Relaxed structures: amorphous As33Sb31S26Se10

A learned potential made each cell by melting and quenching, and DFT then relaxed it at 0 K.

A cell of the glass, with its volume free (33 As, 26 S, 31 Sb and 10 Se atoms), relaxed in r2SCAN+rVV10:
100
Lattice="13.9849 0 0 0 13.9849 0 0 0 13.9849" pbc="T T T"
S 7.071 4.405 0.242
Sb 0.345 12.047 0.226
S 4.805 12.219 0.624
As 10.614 2.628 0.668
Sb 8.482 9.307 0.661
Sb 12.677 7.023 0.974
Sb 2.622 3.797 1.136
Sb 5.329 6.695 1.501
Sb 9.034 5.175 1.573
Sb 2.811 11.501 1.867
S 0.947 7.646 2.025
Se 11.232 11.435 2.105
As 6.694 12.389 2.081
As 4.652 1.135 2.156
Sb 0.562 2.033 2.226
S 4.431 8.916 2.238
Se 12.94 4.596 2.292
As 9.192 0.07 2.372
S 7.44 10.358 2.667
As 13.457 12.055 2.771
As 2.497 0.08 2.915
Se 7.544 7 2.879
As 11.226 1.397 2.953
S 4.214 3.207 3.01
Se 10.97 7.821 3.133
As 7.791 1.928 3.263
Sb 1.06 5.643 3.567
Sb 13.792 9.503 3.908
As 10.027 12.246 4.104
As 3.557 8.156 4.164
S 5.764 12.49 4.165
As 9.759 2.804 4.466
S 0.586 2.898 4.658
Sb 11.508 5.827 4.698
As 2.304 10.163 4.843
S 11.591 13.529 4.893
Sb 6.437 0.658 5.224
As 2.956 13.901 5.335
S 13.787 6.674 5.467
Sb 10.137 9.603 5.645
Sb 5.74 8.75 5.67
Sb 2.733 2.58 5.781
Sb 5.787 5.87 6.165
Sb 0.627 12.967 6.194
S 8.302 13.542 6.35
Se 9.69 6.957 6.379
Se 12.555 10.097 6.356
S 3.353 5.789 6.6
Sb 9.942 1.343 6.754
S 8.153 3.051 7.373
S 11.779 3.91 7.414
Sb 2.125 9.236 7.353
S 4.574 9.415 7.71
As 8.72 10.48 7.839
As 13.74 0.929 7.897
S 1.394 2.489 7.927
As 2.102 11.844 8.082
Sb 13.835 5.022 8.35
Se 4.507 1.429 8.613
Sb 10.175 5.406 8.607
S 6.193 6.106 8.606
As 5.743 13.343 8.709
As 10.402 11.849 8.976
Sb 3.942 5.176 9.064
As 9.256 8.478 9.177
Sb 11.783 9.569 9.428
S 12.175 6.585 9.469
As 0.175 11.569 9.544
Sb 7.371 2.729 9.704
S 2.429 6.992 9.797
As 7.694 0.095 10.087
As 0.12 13.966 10.179
S 0.049 3.748 10.467
As 3.411 2.101 10.67
Sb 11.323 1.209 10.829
Sb 4.753 12.196 10.918
Se 7.991 9.342 10.971
Se 9.566 3.263 11.057
S 1.477 10.757 11.17
Sb 4.246 8.003 11.284
Sb 9.655 11.457 11.649
Sb 2.45 13.766 11.604
S 4.797 5.61 11.82
Sb 0.619 8.415 11.795
As 12.618 4.857 11.852
As 11.258 9.392 12.136
As 6.369 13.926 12.23
As 5.271 2.191 12.305
Sb 7.366 5.984 12.304
As 12.45 2.546 12.909
As 11.011 13.482 12.889
S 0.234 5.808 13.092
S 2.672 8.419 13.14
S 0.416 1.729 13.354
As 6.311 8.135 13.506
S 8.036 11.505 13.545
Se 10.03 6.407 13.551
As 13.126 9.619 13.721
As 9.192 0.801 13.903
As 3.534 1.513 13.961

A cell of the glass, with its volume free (33 As, 26 S, 31 Sb and 10 Se atoms), relaxed in r2SCAN+rVV10:
100
Lattice="14.1116 0 0 0 14.1116 0 0 0 14.1116" pbc="T T T"
Se 12.951 3.781 0.211
Sb 11.497 1.551 0.297
S 6.121 1.121 0.716
S 9.427 2.867 0.655
Sb 3.181 10.32 1.139
S 2.2 12.582 1.112
Sb 7.206 13.054 1.315
S 11.346 11.53 1.407
Se 7.199 5.021 1.471
Sb 12.611 9.385 1.513
Sb 1.865 4.477 1.759
Se 8.002 10.067 2.007
Sb 8.963 6.88 2.2
S 4.111 3.869 2.566
Sb 5.161 6.058 2.624
S 10.676 5.159 2.663
Sb 0.39 12.595 2.885
Sb 3.656 0.478 3.315
Se 5.111 12.347 3.317
S 8.638 13.611 3.301
As 1.099 2.475 3.388
S 11.247 8.659 3.437
Sb 10.052 10.972 3.442
S 0.573 10.339 3.589
Sb 9.369 3.35 3.676
Se 11.433 1.716 3.804
As 1.105 5.867 4.01
Sb 6.438 9.407 4.011
As 13.018 3.471 4.106
As 2.78 7.623 4.541
As 7.964 7.334 4.749
As 6.222 5.614 5.005
As 1.816 13.547 4.994
S 5.077 1.581 5.068
As 2.049 3.89 5.215
Sb 6.906 13.128 5.161
As 3.031 11.413 5.39
Sb 11.697 6.053 5.542
S 7.635 10.758 5.655
S 9.723 4.586 5.929
As 4.197 6.473 6.268
Sb 0.831 8.338 6.282
S 8.73 1.299 6.472
Sb 13.963 3.093 6.579
Se 10.747 12.799 6.584
S 5.063 8.419 7.023
Sb 10.572 8.378 7.016
Sb 3.847 0.835 7.098
S 1.695 10.543 7.088
Se 4.553 12.375 7.084
S 13.126 5.226 7.503
Sb 13.201 12.772 7.478
Sb 7.24 2.961 7.554
As 8.458 7.069 8.037
As 9.593 0.083 8.188
S 1.76 7.374 8.383
As 7.629 12.604 8.455
Sb 10.807 3.777 8.601
S 5.71 1.345 8.664
Sb 3.457 9.105 8.809
As 9.144 10.691 8.925
Se 13.074 0.748 9.03
S 11.693 7.708 9.147
S 12.744 11.004 9.146
As 7.502 8.955 9.485
S 8.536 3.108 9.613
As 3.8 4.015 9.605
As 10.123 6.171 9.692
S 1.682 12.648 9.843
As 2.442 1.943 9.974
As 0.636 10.642 10.165
As 6.504 5.868 10.465
As 4.446 7.238 10.848
As 7.013 13.232 10.817
As 12.231 3.325 10.917
As 5.241 11.462 11.012
As 5.643 3.723 11.299
As 2.679 5.539 11.252
Sb 9.333 11.97 11.303
Sb 12.626 13.706 11.317
As 8.978 8.407 11.39
As 4.009 1.104 11.682
As 10.846 1.517 11.778
Sb 2.99 12.738 11.958
Sb 0.913 2.871 12.076
Sb 12.956 7.183 12.295
Se 14.071 10.729 12.534
As 7.614 6.661 12.559
S 0.276 0.57 12.743
As 11.547 4.898 12.698
S 8.511 10.169 12.747
Sb 1.916 9.063 12.961
As 4.095 4.545 13.087
Sb 7.961 1.561 13.214
Sb 5.295 7.811 13.335
Sb 5.668 10.674 13.56
As 3.068 2.336 13.652
Se 11.117 7.952 13.931
S 9.174 13.595 13.863
S 0.672 7.173 13.989

A cell of the glass, with its volume free (33 As, 26 S, 31 Sb and 10 Se atoms), relaxed in r2SCAN+rVV10:
100
Lattice="14.1221 0 0 0 14.1221 0 0 0 14.1221" pbc="T T T"
Sb 9.244 7.1 0.048
As 1.175 1.098 0.302
Se 3.219 5.494 0.668
Se 2.155 9.237 0.845
Sb 1.039 12.548 0.751
As 8.439 1.011 0.87
Sb 12.31 10.329 0.888
Sb 10.543 4.756 1.124
S 8.087 5.146 1.053
Sb 9.433 11.14 1.219
As 10.405 13.651 1.168
Sb 4.492 0.625 1.285
As 6.79 13.367 1.35
S 5.617 2.739 1.934
Sb 4.422 8.287 1.982
S 5.422 10.534 2.177
Sb 0.959 3.624 2.27
S 13.457 12.791 2.501
Se 0.175 6.012 3.045
S 10.697 8.121 2.98
Sb 9.224 2.19 3.192
Se 13.073 2.155 3.193
S 2.747 12.643 3.561
S 0.165 9.47 3.731
As 10.359 13.946 3.688
As 6.401 13.468 3.752
Sb 10.907 5.822 3.855
As 6.759 7.352 3.855
As 2.494 2.205 4.049
Sb 6.493 2.039 4.179
As 8.182 5.426 4.309
S 3.452 8.766 4.402
Sb 4.478 10.998 4.439
Sb 11.991 9.566 4.561
As 8.505 12.524 4.554
Sb 0.559 12.619 4.647
As 0.377 1.27 4.944
Sb 0.759 7.553 5.209
As 7.45 9.294 5.297
As 2.658 4.162 5.538
As 5.359 6.445 5.728
S 12.573 7.814 6.119
Se 10.781 2.552 6.277
As 9.38 8.142 6.371
As 10.84 0.276 6.508
S 3.857 0.711 6.512
Sb 0.17 3.81 6.547
As 8.367 14.041 6.5
As 7.423 5.287 6.66
As 5.963 8.435 7.099
Sb 9.95 10.488 7.63
Sb 3.626 2.867 7.702
S 12.364 11.225 7.692
S 4.986 11.742 7.734
S 1.506 12.639 7.723
S 0.111 5.931 7.839
As 7.91 7.238 8.144
S 1.937 9.042 8.057
Sb 7.448 2.552 8.383
Se 1.139 2.36 8.52
Se 10.436 5.218 8.607
As 8.223 12.721 8.63
Sb 3.611 13.565 8.684
As 10.113 2.831 9.021
S 3.721 5.916 9.007
As 10.332 13.969 9.164
Sb 4.623 9.973 9.417
Sb 0.984 10.927 9.401
Sb 1.607 7.029 9.513
As 6.722 0.28 9.626
As 11.988 8.116 9.559
As 12.29 12.482 9.555
As 9.897 9.339 10.013
S 6.614 3.727 10.382
S 6.731 10.416 10.633
Sb 11.265 5.946 10.947
Sb 0.189 3.93 11.018
Se 2.996 11.536 10.963
S 13.407 1.659 11.145
Sb 5.087 6.539 11.143
As 11.238 11.017 11.266
S 2.694 3.27 11.445
As 13.104 9.367 11.409
As 10.081 0.391 11.582
As 10.002 2.833 11.566
S 9.009 6.387 11.803
S 3.277 8.087 11.772
As 7.614 0.35 11.901
Sb 2.35 0.802 12.052
As 7.608 2.853 12.223
S 4.616 0.551 12.933
Sb 4.489 4.26 12.955
Sb 6.163 10.533 13.032
S 8.621 11.019 13.048
S 13.666 4.223 13.437
Se 12.204 8.248 13.37
S 13.217 12.025 13.401
Sb 1.679 7.222 13.523
Sb 12.845 1.899 13.587
Se 6.196 8.048 13.742

A cell of the glass, with its volume free (33 As, 26 S, 31 Sb and 10 Se atoms), relaxed in r2SCAN+rVV10:
100
Lattice="14.0746 0 0 0 14.0746 0 0 0 14.0746" pbc="T T T"
Sb 1.147 13.645 0.261
Se 3.63 2.52 0.37
S 0.648 4.173 0.942
Sb 4.687 11.089 0.87
Sb 5.439 7.595 1.108
As 11.217 13.308 1.11
Se 0.72 11.251 1.154
As 7.799 8.82 1.317
Sb 2.772 5.312 1.397
Se 7.27 11.158 1.463
As 8.912 2.389 1.581
Sb 13.305 6.122 1.552
Sb 5.458 1.272 1.698
S 11.408 9.001 1.686
Se 1.32 7.554 2.004
S 6.331 5.599 2.3
S 12.408 2.549 2.574
As 10.69 1.053 2.69
Sb 12.782 11.631 2.753
S 4.086 13.58 2.821
Se 9.885 5.799 3.073
As 2.795 9.96 3.416
As 7.824 8.703 3.759
Sb 10.501 8.221 3.896
Sb 1.576 2.289 4.036
Se 5.3 2.488 4.021
As 7.656 6.221 3.994
S 13.977 13.253 4.187
S 2.459 4.536 4.49
As 4.005 8.099 4.614
As 0.623 9.584 4.601
As 4.621 0.258 4.917
Sb 11.935 3.44 4.899
Se 12.979 5.809 4.94
As 10.366 11.898 4.966
Sb 8.155 13.428 5.077
As 3.456 11.561 5.235
Sb 11.949 14.064 5.376
Sb 8.057 3.328 5.583
S 2.657 0.884 5.78
As 1.901 7.81 5.831
S 13.981 2.42 5.911
As 4.64 9.706 6.432
As 1.287 11.219 6.4
S 9.039 1.194 6.503
Sb 0.974 5.29 6.459
S 9.607 4.804 6.87
S 12.41 9.89 6.942
S 9.09 8.514 6.956
Se 7.234 12.025 7.061
S 4.053 6.3 7.443
As 10.841 11.479 7.416
Sb 4.215 3.808 7.527
Sb 7.801 6.482 7.527
S 6.661 3.517 7.622
Sb 11.401 7.738 7.683
As 2.474 9.285 7.703
S 12.296 13.216 7.695
S 0.033 7.099 8.491
Sb 6.813 14.04 8.685
Sb 12.034 2.43 8.79
Se 3.222 0.609 9.06
As 1.62 2.386 9.084
S 6.123 8.674 9.192
Sb 4.034 7.371 9.745
S 8.602 6.123 9.821
Sb 9.386 2.287 9.944
S 11.787 4.701 9.866
S 8.876 13.904 10.021
As 4.577 4.361 10.148
S 5.384 12.524 10.076
As 1.103 6.44 10.313
As 11.177 8.244 10.318
As 9.464 9.992 10.38
As 13.032 9.854 10.494
As 0.023 13.21 10.451
As 13.867 1.6 10.615
As 6.104 2.574 10.96
Sb 7.646 8.046 11.003
As 2.486 3.476 11.119
Sb 3.86 1.172 11.629
Sb 13.413 4.788 11.697
As 12.051 13.077 11.798
Sb 0.701 8.514 12.039
S 1.654 12.938 12.014
Sb 6.562 12.039 12.156
As 10.474 1.892 12.327
Sb 5.282 6.256 12.584
Se 5.081 9.878 12.613
As 12.367 10.813 12.7
As 9.941 10.423 12.766
S 8.504 5.095 13.002
S 2.879 6.108 13.084
As 12.806 7.038 13.116
Sb 6.539 3.572 13.401
Sb 8.345 0.894 13.495
As 12.753 0.43 13.703
S 4.893 13.184 13.652
Sb 10.255 7.941 13.815
Sb 10.401 3.966 14.019

A cell of the glass, with its volume free (33 As, 26 S, 31 Sb and 10 Se atoms), relaxed in r2SCAN+rVV10:
100
Lattice="14.0782 0 0 0 14.0782 0 0 0 14.0782" pbc="T T T"
Sb 6.402 1.597 0.264
S 0.063 6.52 0.277
As 7.435 9.312 0.278
As 11.13 3.702 0.428
As 9.345 10.92 0.395
S 8.336 5.967 0.775
Se 2.941 1.114 1.007
Sb 4.53 8.115 0.956
Sb 0.479 0.144 1.311
Sb 10.639 6.039 1.676
As 6.148 11.689 1.693
As 2.42 11.398 1.983
S 11.147 0.015 2.104
S 8.079 1.919 2.058
As 10.666 9.707 2.159
As 12.693 11.197 2.195
S 5.301 3.731 2.321
Sb 0.699 9.391 2.367
Se 2.994 6.801 2.598
Sb 2.852 3.191 2.724
As 4.439 10.19 2.686
Sb 8.913 13.344 2.773
As 5.085 13.623 2.957
Sb 11.646 2.252 3.081
S 0.009 1.68 3.24
S 6.734 7.478 3.501
S 9.696 4.973 3.715
Sb 6.143 1.985 3.888
Se 9.595 10.889 3.937
Sb 2.405 13.163 4.081
S 12.482 7.37 4.177
Sb 4.895 6.024 4.344
S 3.53 2.095 4.749
S 6.111 12.597 4.718
Sb 0.552 6.285 4.882
Se 1.078 9.342 4.988
As 8.818 0.372 5.252
S 13.105 4.187 5.255
Sb 13.8 13.32 5.311
Sb 6.75 8.948 5.503
As 11.078 1.301 5.563
Sb 11.142 5.658 5.599
Sb 12.607 9.786 5.627
Sb 4.147 11.729 5.958
S 4.46 7.987 6.093
Se 3.025 4.78 6.778
Se 6.724 5.203 6.754
As 8.248 7.043 6.752
As 10.202 3.16 6.904
As 0.44 1.248 6.962
Sb 10.134 12.883 7.008
S 9.531 10.312 7.17
S 13.407 11.718 7.207
Se 4.936 13.607 7.634
Sb 7.937 2.008 7.833
Sb 0.687 5.95 7.811
As 13.298 8.406 7.794
Sb 4.523 6.413 8.085
Sb 1.222 10.136 8.285
As 12.54 0.882 8.428
S 6.14 10.079 8.508
As 1.665 13.958 8.652
As 11.804 3.22 8.804
Sb 3.47 1.92 8.903
S 8.925 14.029 8.884
S 2.194 7.584 8.968
As 8.366 7.365 9.221
S 10.616 6.913 9.344
Sb 8.472 10.083 9.35
As 11.651 8.916 9.504
S 8.409 3.6 9.713
Sb 5.727 12.247 9.692
Se 2.269 3.935 10.049
As 14.037 0.411 10.379
S 3.558 11.45 10.534
As 12.785 12.302 10.463
As 10.217 2.642 10.679
As 0.57 10.669 10.877
Se 4.345 1.159 11.307
As 13.41 8.568 11.292
Sb 4.353 9.211 11.353
Sb 5.775 4.129 11.571
S 13.287 4.241 11.63
Sb 10.936 4.864 12.075
Se 6.278 6.721 12.195
As 10.458 10.459 12.343
Sb 2.428 2.672 12.363
Sb 1.411 6.84 12.427
As 6.506 10.487 12.39
As 11.784 12.535 12.729
S 7.57 3.2 12.942
As 8.413 7.349 13.08
S 3.967 4.374 13.296
S 7.319 13.606 13.295
As 12.17 9.02 13.37
As 2.595 9.084 13.386
As 5.394 12.378 13.538
S 13.359 1.192 13.622
As 13.458 11.1 13.942
Sb 13.779 3.824 14.032

A cell of the glass, with its volume free (33 As, 26 S, 31 Sb and 10 Se atoms), relaxed in r2SCAN+rVV10:
100
Lattice="14.1637 0 0 0 14.1637 0 0 0 14.1637" pbc="T T T"
S 7.261 11.671 0.129
Sb 7.511 3.807 0.58
S 4.964 8.926 0.76
As 6.883 6.41 0.915
As 3.979 12.55 0.894
Sb 12.412 14.02 0.948
Se 11.288 2.32 1.017
As 1.73 3.418 0.993
Sb 2.744 10.211 1.24
Se 0.008 11.479 1.322
As 3.252 5.281 1.508
Se 10.133 12.651 1.573
Sb 11.232 9.977 1.684
S 11.879 7.287 1.86
S 6.54 0.554 2.09
S 8.876 9.223 2.102
Sb 9.5 6.855 2.36
Sb 6.212 12.26 2.375
As 3.187 1.951 2.487
As 4.759 3.854 2.928
As 0.372 4.178 2.986
As 1.861 6.179 3.381
Se 13.992 0.308 3.82
S 8.355 3.519 3.779
Sb 0.521 11.961 3.911
Sb 7.579 1.195 4.228
S 3.477 12.488 4.209
S 5.421 9.302 4.411
As 1.874 2.783 4.459
Sb 10.737 3.047 4.589
Sb 12.631 8.721 4.637
As 3.364 4.759 4.828
S 12.333 11.262 4.898
As 9.305 6.664 5.034
As 11.527 5.643 5.073
As 9.206 10.668 5.156
Se 5.276 1.914 5.254
Sb 3.259 10.212 5.299
S 6.626 12.702 5.686
As 10.314 8.646 6.055
S 13.291 3.016 6.193
Sb 6.747 10.255 6.234
Sb 0.255 0.714 6.414
Sb 4.419 13.568 6.379
S 0.984 12.197 6.746
S 9.769 2.784 6.816
Se 0.09 8.572 6.755
Sb 5.579 5.918 6.913
S 9.688 11.762 7.127
As 0.089 6.193 7.192
S 3.595 7.367 7.218
Se 12.074 14.102 7.249
Sb 12.854 11.646 7.386
As 11.811 5.771 7.511
Se 4.149 10.999 7.634
Sb 6.845 2.772 8.002
As 7.518 7.49 7.954
Sb 11.804 3.119 8.157
S 5.963 0.545 8.538
S 5.133 4.426 8.822
Sb 7.897 11.811 8.887
As 1.845 4.051 9.181
Sb 1.7 10.044 9.191
As 2.183 0.503 9.541
As 8.509 5.862 9.539
As 0.3 2.113 9.624
As 0.593 6.16 9.636
Sb 3.029 7.435 9.619
Sb 6.268 8.75 9.947
Sb 10.737 7.292 10.009
S 9.215 13.5 10.071
S 7.999 2.733 10.246
Se 13.459 9.349 10.24
S 8.388 9.963 10.478
Sb 7.146 0.565 10.895
Se 11.964 5.168 10.931
As 0.861 13.153 10.969
Sb 3.945 1.883 11.108
As 2.793 11.61 11.184
As 6.925 6.568 11.343
As 2.384 3.955 11.623
As 0.263 2.749 12.019
Sb 10.514 2.356 12.694
As 10.268 7.597 12.731
As 2.5 9.715 12.744
S 11.968 13.648 12.705
As 4.995 9.608 12.808
Sb 13.68 9.613 12.777
S 9.125 4.391 12.968
As 5.395 12.064 13.053
Sb 9.591 12.735 13.087
Sb 1.026 0.448 13.213
S 3.434 0.804 13.22
As 11.048 9.854 13.155
S 8.552 0.885 13.271
As 7.846 7.842 13.264
S 0.002 7.252 13.421
S 5.307 3.665 13.539
Sb 4.709 6.074 13.477
Sb 12.173 5.866 13.643
